Relaxed structures from a DFT study of P substituting for Si at the Σ9 (221)[1-10] symmetric tilt grain boundary in fluorite CoSi2

They can include metastable forms and reference structures, such as a clean host or a free molecule. Learned potentials proposed many of the starting structures, and made any amorphous part.

A periodic cell (Co84PSi167), relaxed in r2SCAN with the first 42 atoms held:
252
Lattice="11.276 0 0 0 11.276 0 0 0 24.9794" pbc="T T T"
Si 0.94 6.16 0.242
Si 4.698 6.16 0.242
Si 8.457 6.16 0.242
Co 2.819 4.987 0.597
Co 6.578 4.987 0.597
Co 10.336 4.987 0.597
Si 0.94 3.656 0.816
Si 4.698 3.656 0.816
Si 8.457 3.656 0.816
Si 2.819 9.243 1.074
Si 6.578 9.243 1.074
Si 10.336 9.243 1.074
Co 0.94 8.095 1.354
Co 4.698 8.095 1.354
Co 8.457 8.095 1.354
Si 2.819 6.859 1.876
Si 6.578 6.859 1.876
Si 10.336 6.859 1.876
Si 0.94 1.265 1.994
Si 4.698 1.265 1.994
Si 8.457 1.265 1.994
Si 0.94 6.903 22.986
Si 4.698 6.903 22.986
Si 8.457 6.903 22.986
Si 2.819 1.221 23.104
Si 6.578 1.221 23.104
Si 10.336 1.221 23.104
Co 0.94 2.457 23.626
Co 4.698 2.457 23.626
Co 8.457 2.457 23.626
Si 2.819 3.605 23.905
Si 6.578 3.605 23.905
Si 10.336 3.605 23.905
Si 0.94 9.294 24.164
Si 4.698 9.294 24.164
Si 8.457 9.294 24.164
Co 2.819 10.625 24.382
Co 6.578 10.625 24.382
Co 10.336 10.625 24.382
Si 0.94 0.522 24.738
Si 4.698 0.522 24.738
Si 8.457 0.522 24.738
Co 2.82 0.002 2.106
Co 6.578 0.003 2.102
Co 10.337 0.002 2.106
Si 2.818 4.382 2.749
Si 6.578 4.381 2.749
Si 10.337 4.382 2.749
Si 0.94 9.982 2.722
Si 4.698 9.983 2.715
Si 8.458 9.983 2.715
Co 0.94 3.134 3.112
Co 4.697 3.134 3.112
Co 8.46 3.134 3.112
Si 2.819 1.867 3.582
Si 6.579 1.871 3.572
Si 10.339 1.867 3.582
Si 0.94 7.503 3.618
Si 4.699 7.498 3.614
Si 8.457 7.498 3.614
Co 2.819 6.267 4.072
Co 6.578 6.265 4.072
Co 10.338 6.267 4.072
Si 2.82 10.661 4.415
Si 6.58 10.663 4.409
Si 10.34 10.661 4.415
Si 0.941 5.003 4.498
Si 4.698 5.002 4.5
Si 8.459 5.002 4.5
Co 0.943 9.415 4.896
Co 4.702 9.412 4.881
Co 8.459 9.412 4.881
Si 0.944 2.522 5.359
Si 4.697 2.522 5.36
Si 8.467 2.522 5.36
Si 2.824 8.152 5.385
Si 6.581 8.151 5.384
Si 10.338 8.152 5.385
Co 10.348 1.25 5.776
Co 2.818 1.25 5.776
Co 6.582 1.261 5.76
Si 4.706 0.005 6.216
Si 8.46 0.005 6.216
Si 2.823 5.633 6.266
Si 6.583 5.632 6.267
Si 10.343 5.633 6.266
Si 0.946 11.268 6.26
Co 0.945 4.378 6.722
Co 4.701 4.38 6.725
Co 8.465 4.38 6.725
Si 2.824 3.112 7.134
Si 6.584 3.118 7.125
Si 10.344 3.112 7.134
Si 0.947 8.766 7.109
Si 4.71 8.763 7.095
Si 8.459 8.762 7.095
Co 2.828 7.503 7.599
Co 6.585 7.501 7.601
Co 10.342 7.503 7.599
Si 2.824 0.631 8.001
Si 6.587 0.646 7.986
Si 10.351 0.631 8.001
Si 0.948 6.252 8.068
Si 4.707 6.254 8.074
Si 8.465 6.254 8.074
Co 4.714 10.652 8.409
Co 8.461 10.652 8.409
Co 0.95 10.626 8.489
Si 2.859 9.409 8.848
Si 10.317 9.409 8.848
Si 0.949 3.772 8.912
Si 4.704 3.775 8.917
Si 8.47 3.775 8.917
Si 6.588 9.415 8.866
Co 2.825 2.504 9.384
Co 6.588 2.52 9.373
Co 10.35 2.504 9.384
Si 4.713 1.263 9.729
Si 8.463 1.263 9.729
Si 0.95 1.276 9.756
Si 2.824 6.937 9.768
Si 6.588 6.937 9.772
Si 10.351 6.937 9.768
Co 0.949 5.637 10.375
Co 4.699 5.65 10.383
Co 8.475 5.65 10.382
Si 2.826 4.375 10.497
Si 6.588 4.392 10.493
Si 10.349 4.375 10.497
P 0.952 10.039 10.628
Si 4.711 10.063 10.608
Si 8.467 10.063 10.607
Co 6.59 8.825 11.129
Co 2.795 8.855 11.11
Co 10.385 8.856 11.109
Si 0.952 7.654 11.412
Si 4.691 7.691 11.41
Si 8.489 7.691 11.41
Si 2.816 1.96 11.667
Si 6.588 2.007 11.669
Si 10.36 1.96 11.668
Co 0.95 0.57 11.885
Co 4.725 0.667 11.879
Co 8.451 0.667 11.879
Si 6.588 10.758 12.247
Si 2.892 10.755 12.285
Si 10.286 10.755 12.285
Si 2.84 5.125 12.726
Si 6.596 5.127 12.731
Si 10.353 5.125 12.727
Co 0.957 6.292 13.091
Co 4.712 6.307 13.084
Co 8.479 6.307 13.084
Si 2.83 7.633 13.302
Si 6.594 7.628 13.298
Si 10.357 7.633 13.302
Si 0.956 2.009 13.539
Si 4.72 2.041 13.556
Si 8.468 2.041 13.556
Co 2.83 3.176 13.819
Co 6.593 3.193 13.848
Co 10.357 3.176 13.82
Si 0.954 4.409 14.356
Si 4.707 4.424 14.355
Si 8.478 4.424 14.355
Si 2.824 10.009 14.502
Si 6.591 10.007 14.477
Si 10.358 10.009 14.502
Co 0.953 11.273 14.618
Co 4.708 11.271 14.567
Co 8.473 11.271 14.567
Si 2.831 1.298 15.2
Si 6.59 1.293 15.197
Si 10.35 1.298 15.2
Si 0.954 6.888 15.241
Si 4.714 6.892 15.238
Si 8.47 6.892 15.238
Co 2.832 8.136 15.604
Co 6.591 8.142 15.598
Co 10.35 8.136 15.604
Si 2.832 3.775 16.092
Si 6.591 3.779 16.103
Si 10.349 3.775 16.092
Si 0.952 9.399 16.076
Si 4.711 9.406 16.061
Si 8.469 9.406 16.061
Co 0.952 5.003 16.557
Co 4.709 5.007 16.558
Co 8.47 5.007 16.558
Si 0.951 0.614 16.908
Si 4.709 0.612 16.892
Si 8.468 0.612 16.892
Si 2.829 6.268 16.992
Si 6.589 6.272 16.988
Si 10.349 6.269 16.992
Co 2.832 1.865 17.368
Co 6.587 1.859 17.366
Co 10.342 1.865 17.368
Si 2.828 8.749 17.849
Si 6.587 8.749 17.845
Si 10.345 8.749 17.849
Si 0.949 3.121 17.875
Si 4.709 3.123 17.875
Si 8.464 3.123 17.875
Co 4.707 10.018 18.248
Co 8.464 10.018 18.248
Co 0.947 10.016 18.259
Si 2.827 11.273 18.71
Si 6.585 11.271 18.711
Si 10.342 11.273 18.71
Si 0.947 5.639 18.753
Si 4.706 5.64 18.753
Si 8.465 5.64 18.753
Co 2.826 6.894 19.215
Co 6.585 6.895 19.213
Co 10.344 6.894 19.215
Si 2.825 2.512 19.587
Si 6.583 2.511 19.585
Si 10.341 2.512 19.587
Si 0.945 8.161 19.625
Si 4.704 8.163 19.621
Si 8.463 8.163 19.621
Co 0.945 3.771 20.092
Co 4.704 3.772 20.093
Co 8.461 3.772 20.093
Si 0.943 10.641 20.479
Si 4.702 10.64 20.474
Si 8.46 10.64 20.474
Si 2.823 5.022 20.566
Si 6.581 5.024 20.566
Si 10.34 5.022 20.566
Co 2.822 0.629 20.906
Co 6.58 0.628 20.906
Co 10.338 0.629 20.906
Si 0.941 1.859 21.364
Si 4.7 1.86 21.364
Si 8.458 1.86 21.364
Si 2.821 7.508 21.404
Si 6.58 7.508 21.403
Si 10.339 7.508 21.404
Co 0.941 8.774 21.87
Co 4.699 8.773 21.868
Co 8.459 8.773 21.868
Si 2.82 10.021 22.232
Si 6.578 10.021 22.231
Si 10.336 10.021 22.232
Si 0.942 4.344 22.26
Si 4.7 4.344 22.261
Si 8.459 4.344 22.261
Co 2.82 5.639 22.874
Co 6.578 5.64 22.873
Co 10.337 5.639 22.874

A periodic cell (Co84PSi167), relaxed in r2SCAN with the first 42 atoms held:
252
Lattice="11.276 0 0 0 11.276 0 0 0 24.9794" pbc="T T T"
Si 0.94 6.16 0.242
Si 4.698 6.16 0.242
Si 8.457 6.16 0.242
Co 2.819 4.987 0.597
Co 6.578 4.987 0.597
Co 10.336 4.987 0.597
Si 0.94 3.656 0.816
Si 4.698 3.656 0.816
Si 8.457 3.656 0.816
Si 2.819 9.243 1.074
Si 6.578 9.243 1.074
Si 10.336 9.243 1.074
Co 0.94 8.095 1.354
Co 4.698 8.095 1.354
Co 8.457 8.095 1.354
Si 2.819 6.859 1.876
Si 6.578 6.859 1.876
Si 10.336 6.859 1.876
Si 0.94 1.265 1.994
Si 4.698 1.265 1.994
Si 8.457 1.265 1.994
Si 0.94 6.903 22.986
Si 4.698 6.903 22.986
Si 8.457 6.903 22.986
Si 2.819 1.221 23.104
Si 6.578 1.221 23.104
Si 10.336 1.221 23.104
Co 0.94 2.457 23.626
Co 4.698 2.457 23.626
Co 8.457 2.457 23.626
Si 2.819 3.605 23.905
Si 6.578 3.605 23.905
Si 10.336 3.605 23.905
Si 0.94 9.294 24.164
Si 4.698 9.294 24.164
Si 8.457 9.294 24.164
Co 2.819 10.625 24.382
Co 6.578 10.625 24.382
Co 10.336 10.625 24.382
Si 0.94 0.522 24.738
Si 4.698 0.522 24.738
Si 8.457 0.522 24.738
Co 2.82 0.002 2.108
Co 6.579 0.002 2.103
Co 10.336 0.002 2.103
Si 2.819 4.382 2.749
Si 6.576 4.383 2.749
Si 10.337 4.383 2.749
Si 0.94 9.982 2.715
Si 4.699 9.982 2.715
Si 8.457 9.982 2.716
Co 0.94 3.135 3.112
Co 4.697 3.135 3.112
Co 8.457 3.136 3.109
Si 2.82 1.87 3.582
Si 6.578 1.871 3.573
Si 10.337 1.871 3.573
Si 0.94 7.497 3.615
Si 4.697 7.497 3.614
Si 8.457 7.496 3.615
Co 2.819 6.264 4.074
Co 6.576 6.264 4.074
Co 10.338 6.264 4.074
Si 2.821 10.663 4.415
Si 6.58 10.661 4.41
Si 10.338 10.661 4.41
Si 0.941 4.999 4.507
Si 4.698 4.999 4.508
Si 8.457 5.002 4.499
Co 0.942 9.411 4.881
Co 4.701 9.411 4.881
Co 8.459 9.411 4.882
Si 0.944 2.523 5.36
Si 4.7 2.523 5.36
Si 8.46 2.525 5.356
Si 2.821 8.151 5.385
Si 6.58 8.151 5.386
Si 10.339 8.151 5.386
Co 2.822 1.26 5.777
Co 6.582 1.258 5.762
Co 10.339 1.258 5.762
Si 0.942 0.002 6.216
Si 4.704 0.002 6.216
Si 8.461 0.001 6.219
Si 2.822 5.627 6.269
Si 6.577 5.63 6.27
Si 10.344 5.63 6.27
Co 0.948 4.37 6.737
Co 4.697 4.371 6.737
Co 8.461 4.38 6.724
Si 6.584 3.112 7.131
Si 10.338 3.112 7.131
Si 0.946 8.759 7.096
Si 4.703 8.759 7.096
Si 8.462 8.762 7.099
Si 2.823 3.105 7.163
Co 2.824 7.498 7.598
Co 6.582 7.502 7.602
Co 10.342 7.502 7.601
Si 2.826 0.634 7.998
Si 6.592 0.633 7.984
Si 10.337 0.633 7.984
Si 0.945 6.251 8.075
Si 4.705 6.251 8.075
Si 8.463 6.254 8.072
Co 0.945 10.642 8.408
Co 4.709 10.643 8.408
Co 8.465 10.645 8.417
Si 0.947 3.762 8.927
Si 4.703 3.762 8.928
Si 8.463 3.772 8.914
Si 2.827 9.413 8.863
Si 6.587 9.414 8.871
Si 10.343 9.414 8.871
Co 2.825 2.488 9.444
Co 6.591 2.503 9.379
Co 10.337 2.503 9.379
Si 0.921 1.242 9.707
Si 4.732 1.243 9.707
Si 8.464 1.25 9.745
Si 2.826 6.934 9.767
Si 6.586 6.938 9.771
Si 10.342 6.937 9.77
Co 0.941 5.64 10.38
Co 4.708 5.64 10.381
Co 8.462 5.647 10.376
Si 2.825 4.407 10.491
Si 6.589 4.379 10.494
Si 10.337 4.379 10.494
Si 0.952 10.061 10.61
Si 4.704 10.062 10.611
Si 8.466 10.058 10.617
Co 2.829 8.822 11.12
Co 6.583 8.83 11.134
Co 10.35 8.828 11.133
Si 0.951 7.675 11.411
Si 4.707 7.676 11.412
Si 8.466 7.679 11.414
P 2.824 1.948 11.686
Si 6.588 1.986 11.678
Si 10.342 1.985 11.678
Co 8.463 0.649 11.899
Co 0.984 0.681 11.871
Co 4.665 0.684 11.872
Si 6.556 10.77 12.242
Si 10.369 10.769 12.241
Si 2.825 10.73 12.257
Si 2.845 5.13 12.724
Si 6.602 5.116 12.729
Si 10.362 5.116 12.729
Co 0.963 6.296 13.087
Co 4.722 6.298 13.088
Co 8.48 6.292 13.083
Si 2.839 7.629 13.297
Si 6.601 7.623 13.301
Si 10.354 7.622 13.301
Si 0.926 2.021 13.584
Si 4.755 2.022 13.586
Si 8.477 2.03 13.572
Co 2.839 3.147 13.766
Co 6.604 3.187 13.852
Co 10.351 3.186 13.851
Si 0.968 4.411 14.346
Si 4.709 4.412 14.347
Si 8.477 4.422 14.366
Si 2.838 10.012 14.491
Si 6.602 10.011 14.476
Si 10.351 10.011 14.476
Co 8.475 0 14.615
Co 0.957 11.272 14.591
Co 4.718 11.272 14.591
Si 2.837 1.291 15.194
Si 6.601 1.291 15.214
Si 10.348 1.291 15.213
Si 0.959 6.893 15.236
Si 4.716 6.894 15.237
Si 8.476 6.891 15.236
Co 2.837 8.139 15.6
Co 6.596 8.139 15.597
Co 10.354 8.139 15.596
Si 2.836 3.768 16.069
Si 6.596 3.778 16.107
Si 10.352 3.778 16.107
Si 0.953 9.404 16.063
Si 4.718 9.404 16.063
Si 8.474 9.404 16.067
Co 0.962 5.002 16.546
Co 4.708 5.002 16.546
Co 8.473 5.011 16.565
Si 0.953 0.613 16.9
Si 4.713 0.613 16.9
Si 8.471 0.613 16.912
Si 2.834 6.27 16.988
Si 6.588 6.27 16.988
Si 10.356 6.27 16.988
Co 2.832 1.867 17.358
Co 6.59 1.864 17.378
Co 10.35 1.864 17.378
Si 2.831 8.749 17.844
Si 6.59 8.749 17.844
Si 10.349 8.749 17.844
Si 0.954 3.125 17.875
Si 4.709 3.125 17.875
Si 8.469 3.124 17.879
Co 0.951 10.017 18.251
Co 4.708 10.017 18.251
Co 8.468 10.014 18.256
Si 2.829 -0.001 18.707
Si 0.951 5.638 18.746
Si 4.707 5.638 18.746
Si 6.587 11.269 18.713
Si 10.346 11.269 18.713
Si 8.467 5.642 18.758
Co 2.828 6.894 19.212
Co 6.584 6.894 19.213
Co 10.348 6.894 19.213
Si 2.827 2.512 19.581
Si 6.584 2.514 19.592
Si 10.345 2.514 19.592
Si 0.949 8.163 19.622
Si 4.705 8.162 19.622
Si 8.465 8.159 19.623
Co 0.948 3.773 20.092
Co 4.704 3.773 20.092
Co 8.464 3.773 20.096
Si 0.945 10.64 20.475
Si 4.703 10.64 20.475
Si 8.462 10.639 20.478
Si 2.824 5.024 20.565
Si 6.582 5.023 20.566
Si 10.343 5.023 20.566
Co 2.823 0.63 20.904
Co 6.581 0.628 20.907
Co 10.34 0.628 20.907
Si 0.943 1.861 21.363
Si 4.701 1.861 21.363
Si 8.46 1.86 21.365
Si 2.822 7.508 21.402
Si 6.58 7.507 21.402
Si 10.34 7.508 21.402
Co 0.943 8.773 21.868
Co 4.7 8.773 21.868
Co 8.459 8.772 21.869
Si 2.821 10.022 22.23
Si 6.579 10.02 22.232
Si 10.338 10.02 22.232
Si 0.943 4.344 22.26
Si 4.7 4.344 22.26
Si 8.459 4.345 22.262
Co 2.82 5.64 22.873
Co 6.579 5.639 22.874
Co 10.338 5.639 22.874

A periodic cell (Co84PSi167), relaxed in r2SCAN with the first 42 atoms held:
252
Lattice="11.276 0 0 0 11.276 0 0 0 24.9794" pbc="T T T"
Si 0.94 6.16 0.242
Si 4.698 6.16 0.242
Si 8.457 6.16 0.242
Co 2.819 4.987 0.597
Co 6.578 4.987 0.597
Co 10.336 4.987 0.597
Si 0.94 3.656 0.816
Si 4.698 3.656 0.816
Si 8.457 3.656 0.816
Si 2.819 9.243 1.074
Si 6.578 9.243 1.074
Si 10.336 9.243 1.074
Co 0.94 8.095 1.354
Co 4.698 8.095 1.354
Co 8.457 8.095 1.354
Si 2.819 6.859 1.876
Si 6.578 6.859 1.876
Si 10.336 6.859 1.876
Si 0.94 1.265 1.994
Si 4.698 1.265 1.994
Si 8.457 1.265 1.994
Si 0.94 6.903 22.986
Si 4.698 6.903 22.986
Si 8.457 6.903 22.986
Si 2.819 1.221 23.104
Si 6.578 1.221 23.104
Si 10.336 1.221 23.104
Co 0.94 2.457 23.626
Co 4.698 2.457 23.626
Co 8.457 2.457 23.626
Si 2.819 3.605 23.905
Si 6.578 3.605 23.905
Si 10.336 3.605 23.905
Si 0.94 9.294 24.164
Si 4.698 9.294 24.164
Si 8.457 9.294 24.164
Co 2.819 10.625 24.382
Co 6.578 10.625 24.382
Co 10.336 10.625 24.382
Si 0.94 0.522 24.738
Si 4.698 0.522 24.738
Si 8.457 0.522 24.738
Co 2.82 0 2.105
Co 6.578 0.001 2.105
Co 10.337 0.001 2.105
Si 2.819 4.378 2.747
Si 6.578 4.378 2.747
Si 10.336 4.378 2.747
Si 0.94 9.98 2.717
Si 4.699 9.98 2.717
Si 8.458 9.98 2.716
Co 0.94 3.132 3.11
Co 4.698 3.132 3.11
Co 8.457 3.132 3.113
Si 2.82 1.866 3.577
Si 6.578 1.866 3.576
Si 10.337 1.866 3.576
Si 0.94 7.492 3.615
Si 4.699 7.491 3.614
Si 8.458 7.491 3.614
Co 2.82 6.258 4.072
Co 6.579 6.257 4.073
Co 10.337 6.257 4.073
Si 2.822 10.654 4.412
Si 6.58 10.654 4.411
Si 10.339 10.655 4.411
Si 0.941 4.994 4.504
Si 4.699 4.994 4.504
Si 8.458 4.993 4.508
Co 0.942 9.405 4.884
Co 4.703 9.404 4.884
Co 8.46 9.405 4.882
Si 0.944 2.513 5.356
Si 4.703 2.512 5.356
Si 8.461 2.513 5.359
Si 2.822 8.143 5.383
Si 6.582 8.142 5.385
Si 10.339 8.142 5.385
Co 2.824 1.248 5.765
Co 6.582 1.247 5.764
Co 10.342 1.247 5.765
Si 0.945 11.27 6.222
Si 4.703 11.27 6.222
Si 8.462 11.271 6.218
Si 2.824 5.615 6.266
Si 6.583 5.611 6.266
Si 10.341 5.612 6.267
Co 0.946 4.359 6.729
Co 4.702 4.359 6.728
Co 8.462 4.358 6.736
Si 2.825 3.093 7.145
Si 6.582 3.094 7.144
Si 10.344 3.094 7.145
Si 0.945 8.746 7.098
Si 4.708 8.746 7.097
Si 8.464 8.746 7.095
Co 2.826 7.486 7.594
Co 6.588 7.481 7.596
Co 10.34 7.481 7.596
Si 2.829 0.621 7.99
Si 6.587 0.619 7.989
Si 10.347 0.619 7.989
Si 0.947 6.234 8.07
Si 4.707 6.234 8.069
Si 8.465 6.228 8.08
Co 0.951 10.635 8.417
Co 4.708 10.635 8.416
Co 8.467 10.634 8.411
Si 0.95 3.74 8.918
Si 4.706 3.74 8.917
Si 8.466 3.735 8.928
Si 2.83 9.399 8.853
Si 6.593 9.396 8.857
Si 10.343 9.396 8.857
Co 2.829 2.471 9.403
Co 6.579 2.469 9.397
Co 10.354 2.469 9.398
Si 8.467 1.23 9.749
Si 0.954 1.222 9.775
Si 4.705 1.222 9.775
Si 2.829 6.907 9.759
Si 6.59 6.9 9.761
Si 10.344 6.9 9.761
Co 0.946 5.614 10.371
Co 4.708 5.614 10.37
Co 8.465 5.604 10.399
Si 6.581 4.342 10.506
Si 10.35 4.342 10.507
Si 2.828 4.359 10.492
Si 0.934 10.014 10.587
Si 4.728 10.014 10.586
Si 8.469 10.027 10.604
Co 2.832 8.808 11.109
Co 6.592 8.791 11.108
Co 10.348 8.791 11.109
Si 0.955 7.646 11.397
Si 4.709 7.645 11.397
Si 8.47 7.65 11.402
Si 6.563 1.916 11.682
Si 10.375 1.917 11.683
Si 2.831 1.971 11.687
Co 1.006 0.563 11.937
Co 4.655 0.562 11.937
Co 8.469 0.613 11.898
P 2.83 10.654 12.229
Si 6.593 10.706 12.253
Si 10.345 10.706 12.253
Si 2.841 5.104 12.721
Si 6.613 5.122 12.724
Si 10.345 5.122 12.724
Co 0.957 6.272 13.074
Co 4.723 6.272 13.073
Co 8.477 6.299 13.094
Si 2.838 7.591 13.286
Si 6.589 7.629 13.293
Si 10.362 7.628 13.294
Si 8.476 2.03 13.547
Si 0.95 2.019 13.568
Si 4.725 2.018 13.567
Co 2.837 3.165 13.825
Co 6.598 3.179 13.819
Co 10.352 3.18 13.82
Si 0.957 4.407 14.353
Si 4.715 4.407 14.353
Si 8.473 4.416 14.358
Si 2.835 10.108 14.438
Si 6.592 10.043 14.505
Si 10.355 10.044 14.505
Co 8.473 0.02 14.616
Co 0.923 0.047 14.695
Co 4.745 0.045 14.692
Si 2.834 1.293 15.222
Si 6.609 1.317 15.222
Si 10.334 1.318 15.223
Si 0.958 6.908 15.215
Si 4.713 6.908 15.215
Si 8.473 6.906 15.236
Co 2.835 8.186 15.532
Co 6.59 8.148 15.591
Co 10.355 8.148 15.591
Si 2.834 3.783 16.094
Si 6.591 3.789 16.093
Si 10.353 3.789 16.093
Si 0.958 9.419 16.063
Si 4.708 9.42 16.062
Si 8.471 9.413 16.063
Co 0.959 5.025 16.546
Co 4.707 5.024 16.545
Co 8.471 5.019 16.554
Si 0.948 0.64 16.939
Si 4.715 0.639 16.938
Si 8.47 0.63 16.916
Si 2.832 6.303 16.962
Si 6.589 6.283 16.985
Si 10.351 6.282 16.985
Co 2.83 1.888 17.39
Co 6.597 1.892 17.388
Co 10.339 1.893 17.389
Si 2.829 8.765 17.818
Si 6.586 8.759 17.841
Si 10.349 8.759 17.841
Si 0.948 3.146 17.877
Si 4.711 3.146 17.877
Si 8.467 3.148 17.887
Co 0.949 10.021 18.259
Co 4.707 10.021 18.259
Co 8.466 10.023 18.253
Si 2.827 0.003 18.709
Si 6.586 0.006 18.709
Si 10.344 0.006 18.71
Si 0.949 5.649 18.747
Si 4.706 5.649 18.746
Si 8.465 5.649 18.753
Co 2.827 6.909 19.195
Co 6.585 6.902 19.211
Co 10.345 6.902 19.211
Si 2.825 2.528 19.601
Si 6.585 2.526 19.601
Si 10.341 2.527 19.602
Si 0.946 8.168 19.621
Si 4.705 8.169 19.621
Si 8.463 8.169 19.62
Co 0.945 3.786 20.096
Co 4.704 3.786 20.096
Co 8.462 3.787 20.102
Si 0.944 10.645 20.48
Si 4.702 10.645 20.48
Si 8.461 10.644 20.477
Si 2.823 5.037 20.559
Si 6.581 5.034 20.568
Si 10.341 5.034 20.568
Co 2.822 0.635 20.905
Co 6.581 0.633 20.906
Co 10.339 0.633 20.906
Si 0.941 1.867 21.364
Si 4.7 1.867 21.364
Si 8.459 1.866 21.364
Si 2.822 7.511 21.395
Si 6.58 7.512 21.402
Si 10.34 7.512 21.402
Co 0.943 8.774 21.869
Co 4.699 8.774 21.869
Co 8.459 8.775 21.868
Si 2.82 10.024 22.23
Si 6.578 10.023 22.23
Si 10.338 10.023 22.23
Si 0.942 4.348 22.264
Si 4.7 4.348 22.264
Si 8.459 4.349 22.267
Co 2.82 5.642 22.87
Co 6.578 5.643 22.877
Co 10.338 5.643 22.877
